Relaxed structures from a DFT study of H2O adsorbed on bare GaAs(110)

They can include metastable forms and reference structures, such as a clean host or a free molecule. Learned potentials proposed many of the starting structures, and made any amorphous part.

A slab (As30Ga30H2O), relaxed in r2SCAN+rVV10 with the first 24 atoms held:
63
Lattice="11.9803 0 0 0 11.2952 0 0 0 25" pbc="T T F"
As 1.997 1.584 5
As 5.99 1.583 5.001
As 9.984 1.584 5
As 1.997 7.231 5
As 5.99 7.231 5
As 9.984 7.231 5
Ga 0 0.397 5.671
Ga 3.993 0.396 5.671
Ga 7.987 0.396 5.671
Ga 0 6.044 5.671
Ga 3.993 6.044 5.671
Ga 7.987 6.044 5.671
Ga 1.996 2.787 7.159
Ga 5.99 2.787 7.159
Ga 9.984 2.787 7.159
As 0 4.211 7.239
As 3.993 4.21 7.239
As 7.987 4.21 7.239
Ga 1.997 8.434 7.158
Ga 5.99 8.434 7.159
Ga 9.984 8.434 7.158
As 0 9.858 7.238
As 3.994 9.858 7.238
As 7.987 9.858 7.238
Ga 0.001 0 9.233
Ga 3.998 0.008 9.225
Ga 7.989 0 9.235
As 1.997 1.436 9.233
As 5.995 1.436 9.235
As 9.987 1.437 9.236
Ga 3.997 5.637 9.235
Ga 7.984 5.637 9.237
Ga 11.972 5.645 9.232
As 1.995 7.066 9.22
As 5.991 7.074 9.229
As 9.977 7.079 9.232
As 0.008 4.225 11.235
As 3.999 4.192 11.225
As 7.976 4.2 11.232
As 0.004 9.86 11.229
As 3.998 9.871 11.195
As 7.984 9.861 11.231
Ga 1.993 2.781 11.312
Ga 5.986 2.752 11.337
Ga 9.985 2.798 11.309
Ga 2.014 8.448 11.258
Ga 5.984 8.439 11.289
Ga 9.984 8.445 11.295
Ga 7.964 0.396 12.811
Ga 11.969 0.41 12.793
Ga 4.032 6.029 12.775
Ga 8.001 6.041 12.787
Ga 11.974 6.064 12.799
Ga 3.963 0.234 12.964
As 2.034 7.232 13.421
As 5.959 1.55 13.482
As 1.985 1.587 13.451
As 9.969 1.585 13.461
As 6.006 7.235 13.456
As 9.985 7.252 13.467
H 3.296 9.319 14.319
O 3.766 10.139 14.58
H 3.244 10.52 15.297
